Relaxed surfaces of NiCuZn2 (Pmmn)

Miller indices refer to the conventional cell with roughly a = 5.4 Å, b = 4.2 Å, c = 4.3 Å. A slab's termination, or an adsorbate's site, needn't be the most stable one. Unless it was free, the lattice is the bulk crystal's, which may come from another functional.

A (001) slab (6 Cu, 6 Ni and 12 Zn atoms), relaxed in r2SCAN:
24
Lattice="4.185 0 0 0 5.2947 0 0 0 25.4496" pbc="T T F"
Zn 3.139 2.678 7.035
Zn 3.139 5.264 7.035
Cu 1.046 1.324 7.547
Ni 1.046 3.971 7.612
Ni 3.139 1.324 9.155
Cu 3.139 3.971 9.211
Zn 1.046 0.011 9.72
Zn 1.046 2.637 9.72
Zn 3.139 0.016 11.38
Zn 3.139 2.632 11.38
Ni 1.046 3.971 11.893
Cu 1.046 1.324 11.959
Cu 3.139 3.971 13.491
Ni 3.139 1.324 13.557
Zn 1.046 2.663 14.07
Zn 1.046 5.279 14.07
Zn 3.139 2.658 15.729
Zn 3.139 5.284 15.729
Cu 1.046 1.324 16.239
Ni 1.046 3.971 16.295
Ni 3.139 1.324 17.838
Cu 3.139 3.971 17.903
Zn 1.046 0.03 18.414
Zn 1.046 2.617 18.414

A (010) slab (6 Cu, 6 Ni and 12 Zn atoms), relaxed in r2SCAN:
24
Lattice="4.3283 0 0 0 5.2947 0 0 0 24.6024" pbc="T T F"
Zn 3.503 0.02 6.957
Zn 3.503 2.627 6.957
Cu 1.338 3.971 7.117
Ni 1.323 1.324 7.205
Cu 2.989 1.324 9.13
Ni 3.007 3.971 9.112
Zn 0.851 2.656 9.201
Zn 0.851 5.286 9.201
Zn 3.485 0 11.237
Zn 3.485 2.647 11.237
Ni 1.34 1.324 11.27
Cu 1.37 3.971 11.275
Cu 2.959 1.324 13.327
Ni 2.989 3.971 13.333
Zn 0.843 0 13.365
Zn 0.843 2.647 13.365
Zn 3.478 0.009 15.402
Zn 3.478 2.639 15.402
Ni 1.321 1.324 15.491
Cu 1.34 3.971 15.473
Ni 3.006 3.971 17.397
Cu 2.991 1.324 17.486
Zn 0.825 2.668 17.645
Zn 0.825 5.274 17.645

A (101) slab (8 Cu, 8 Ni and 16 Zn atoms), relaxed in r2SCAN:
32
Lattice="4.185 0 0 0 6.8387 0 0 0 27.1011" pbc="T T F"
Cu 1.046 4.537 7.274
Zn 3.139 3.219 7.508
Zn 1.046 0.107 7.83
Ni 3.139 5.539 8.34
Ni 1.046 2.485 8.717
Zn 3.139 1.123 8.998
Zn 1.046 4.899 9.638
Cu 3.139 3.467 10.004
Cu 1.046 0.511 10.413
Zn 3.139 5.97 10.813
Zn 1.046 2.862 11.247
Ni 3.139 1.494 11.64
Ni 1.046 5.293 12.099
Zn 3.139 3.932 12.514
Zn 1.046 0.849 12.917
Cu 3.139 6.306 13.305
Cu 1.046 3.291 13.796
Zn 3.139 1.91 14.184
Zn 1.046 5.665 14.587
Ni 3.139 4.304 15.002
Ni 1.046 1.265 15.461
Zn 3.139 6.736 15.854
Zn 1.046 3.628 16.288
Cu 3.139 2.248 16.688
Cu 1.046 6.131 17.097
Zn 3.139 4.699 17.463
Zn 1.046 1.636 18.103
Ni 3.139 0.274 18.384
Ni 1.046 4.059 18.761
Zn 3.139 2.652 19.271
Zn 1.046 6.379 19.593
Cu 3.139 5.06 19.827

A (211) slab (12 Cu, 12 Ni and 24 Zn atoms), relaxed in r2SCAN:
48
Lattice="6.0206 0 0 -0.2026 8.0151 0 0 0 24.3403" pbc="T T F"
Zn 1.4 3.604 7.046
Zn 4.207 7.602 7.048
Zn 4.639 3.332 7.187
Cu 5.738 5.586 7.174
Zn 1.583 7.326 7.194
Ni 2.856 1.562 7.262
Cu 0.28 1.356 7.361
Ni 3.173 5.357 7.439
Ni 5.783 7.377 9.029
Zn 4.473 1.359 9.068
Cu 2.871 3.375 9.08
Zn 1.336 5.368 9.068
Zn 1.753 1.089 9.339
Ni 0.231 3.115 9.314
Zn 4.687 5.099 9.34
Cu 3.156 7.111 9.349
Cu 5.962 1.134 11.048
Ni 2.871 5.13 11.047
Zn 4.45 3.108 11.083
Zn 1.312 7.11 11.07
Ni 3.341 0.852 11.27
Zn 1.776 2.862 11.295
Cu 0.258 4.839 11.308
Zn 4.699 6.872 11.294
Zn 1.538 0.855 13.045
Zn 4.434 4.86 13.047
Cu 2.854 6.893 13.032
Ni -0.027 2.865 13.071
Zn 4.884 0.609 13.257
Cu 3.373 2.583 13.292
Zn 1.799 4.622 13.271
Ni 0.24 6.602 13.294
Ni 3.083 0.602 15.027
Zn 1.562 2.628 15.001
Cu -0.044 4.621 14.992
Zn 4.445 6.633 15
Cu 0.443 0.342 15.26
Zn 4.862 2.358 15.272
Ni 3.35 4.355 15.311
Zn 1.776 6.364 15.272
Ni -0.061 6.375 16.901
Cu 3.034 2.361 16.98
Ni 0.458 2.155 17.078
Zn 1.529 4.406 17.146
Zn 4.696 0.385 17.153
Cu 3.394 6.146 17.166
Zn 1.914 0.113 17.294
Zn 4.926 4.13 17.292

A (001) slab (4 Cu, 4 Ni and 8 Zn atoms), relaxed in r2SCAN:
16
Lattice="4.185 0 0 0 5.2947 0 0 0 21.1213" pbc="T T F"
Zn 3.139 2.683 7.033
Zn 3.139 5.259 7.033
Cu 1.046 1.324 7.56
Ni 1.046 3.971 7.613
Ni 3.139 1.324 9.157
Cu 3.139 3.971 9.202
Zn 1.046 2.649 9.735
Zn 1.046 5.293 9.735
Zn 3.139 0.002 11.387
Zn 3.139 2.645 11.387
Cu 1.046 1.324 11.92
Ni 1.046 3.971 11.964
Ni 3.139 1.324 13.508
Cu 3.139 3.971 13.561
Zn 1.046 0.035 14.088
Zn 1.046 2.612 14.088

A (001) slab with H added as an adsorbate (8 Cu, 1 H, 8 Ni and 16 Zn atoms), relaxed in r2SCAN with the first 16 atoms held:
33
Lattice="4.185 5.2947 0 -4.185 5.2947 0 0 0 21.1213" pbc="T T F"
Zn -1.046 2.683 5.783
Zn -1.046 5.259 5.783
Zn 3.139 5.259 5.783
Zn -1.046 7.977 5.783
Cu 1.046 1.324 6.31
Cu 1.046 6.618 6.31
Ni -3.139 3.971 6.363
Ni 1.046 3.971 6.363
Ni -1.046 1.324 7.907
Ni -1.046 6.618 7.907
Cu -1.046 3.971 7.952
Cu 3.139 3.971 7.952
Zn 1.046 2.649 8.485
Zn -3.139 5.293 8.485
Zn 1.046 5.293 8.485
Zn 1.046 7.944 8.485
Zn -1.048 2.642 10.135
Zn -1.047 5.278 10.149
Zn -1.046 7.933 10.131
Zn 3.138 5.306 10.159
Cu 1.043 1.324 10.662
Ni 1.048 3.957 10.703
Cu 1.046 6.617 10.663
Ni 1.042 9.253 10.706
Ni -1.057 1.361 12.318
Cu -1.055 3.951 12.349
Cu 3.126 3.971 12.313
Ni -1.058 6.591 12.261
Zn 1.085 2.605 12.83
Zn -3.15 5.313 12.808
Zn 1.038 5.318 12.81
Zn 0.984 7.901 12.823
H -0.966 2.511 13.417

A (001) slab with H added as an adsorbate (8 Cu, 1 H, 8 Ni and 16 Zn atoms), relaxed in r2SCAN with the first 16 atoms held:
33
Lattice="4.185 5.2947 0 -4.185 5.2947 0 0 0 21.1213" pbc="T T F"
Zn -1.046 2.683 5.783
Zn -1.046 5.259 5.783
Zn 3.139 5.259 5.783
Zn -1.046 7.977 5.783
Cu 1.046 1.324 6.31
Cu 1.046 6.618 6.31
Ni -3.139 3.971 6.363
Ni 1.046 3.971 6.363
Ni -1.046 1.324 7.907
Ni -1.046 6.618 7.907
Cu -1.046 3.971 7.952
Cu 3.139 3.971 7.952
Zn 1.046 2.649 8.485
Zn -3.139 5.293 8.485
Zn 1.046 5.293 8.485
Zn 1.046 7.944 8.485
Zn -1.041 2.643 10.119
Zn 3.144 5.299 10.119
Zn -1.05 5.303 10.151
Zn -1.05 7.934 10.151
Ni 1.03 3.98 10.725
Cu -3.12 6.618 10.684
Cu 1.05 6.618 10.656
Ni 1.03 9.257 10.725
Ni 3.116 6.618 12.24
Cu -1.085 3.934 12.298
Cu 3.1 4.008 12.298
Ni -1.065 6.618 12.328
Zn 1.009 2.615 12.831
Zn -3.176 5.327 12.831
Zn 1.023 5.315 12.828
Zn 1.023 7.921 12.828
H -0.28 6.618 13.665

A (001) slab with CH3 added as an adsorbate (1 C, 8 Cu, 3 H, 8 Ni and 16 Zn atoms), relaxed in r2SCAN with the first 16 atoms held:
36
Lattice="4.185 5.2947 0 -4.185 5.2947 0 0 0 21.1213" pbc="T T F"
Zn -1.046 2.683 5.783
Zn -1.046 5.259 5.783
Zn 3.139 5.259 5.783
Zn -1.046 7.977 5.783
Cu 1.046 1.324 6.31
Cu 1.046 6.618 6.31
Ni -3.139 3.971 6.363
Ni 1.046 3.971 6.363
Ni -1.046 1.324 7.907
Ni -1.046 6.618 7.907
Cu -1.046 3.971 7.952
Cu 3.139 3.971 7.952
Zn 1.046 2.649 8.485
Zn -3.139 5.293 8.485
Zn 1.046 5.293 8.485
Zn 1.046 7.944 8.485
Zn -1.039 2.642 10.108
Zn 3.145 5.298 10.114
Zn -1.044 5.32 10.165
Zn -1.044 7.917 10.185
Ni 1.039 3.981 10.716
Cu -3.115 6.623 10.673
Cu 1.051 6.611 10.663
Ni 1.038 9.273 10.687
Ni 3.127 6.623 12.234
Cu -1.06 3.947 12.266
Cu 3.109 3.989 12.298
Ni -1.028 6.577 12.501
Zn 1.011 2.617 12.801
Zn -3.204 5.316 12.784
Zn 1.062 5.318 12.825
Zn 1.069 7.945 12.759
C -0.586 6.32 14.468
H -1.407 5.736 14.887
H 0.326 5.846 14.867
H -0.609 7.315 14.918

A (001) slab with CH3 added as an adsorbate (1 C, 8 Cu, 3 H, 8 Ni and 16 Zn atoms), relaxed in r2SCAN with the first 16 atoms held:
36
Lattice="4.185 5.2947 0 -4.185 5.2947 0 0 0 21.1213" pbc="T T F"
Zn -1.046 2.683 5.783
Zn -1.046 5.259 5.783
Zn 3.139 5.259 5.783
Zn -1.046 7.977 5.783
Cu 1.046 1.324 6.31
Cu 1.046 6.618 6.31
Ni -3.139 3.971 6.363
Ni 1.046 3.971 6.363
Ni -1.046 1.324 7.907
Ni -1.046 6.618 7.907
Cu -1.046 3.971 7.952
Cu 3.139 3.971 7.952
Zn 1.046 2.649 8.485
Zn -3.139 5.293 8.485
Zn 1.046 5.293 8.485
Zn 1.046 7.944 8.485
Zn -1.034 5.3 10.108
Zn -1.034 7.936 10.108
Zn -1.044 2.626 10.172
Zn 3.141 5.316 10.172
Ni 1.031 3.962 10.704
Cu -3.126 6.618 10.659
Cu 1.082 6.618 10.675
Ni 1.031 9.275 10.704
Ni -1.056 6.618 12.224
Cu 3.096 3.936 12.279
Cu -1.089 4.006 12.279
Ni -1.031 1.324 12.445
Zn 1.044 2.637 12.796
Zn -3.141 5.305 12.796
Zn 0.99 5.317 12.79
Zn 0.99 7.919 12.79
C -0.232 1.324 14.394
H 2.921 6.618 14.751
H 0.248 0.452 14.859
H 0.248 2.195 14.859
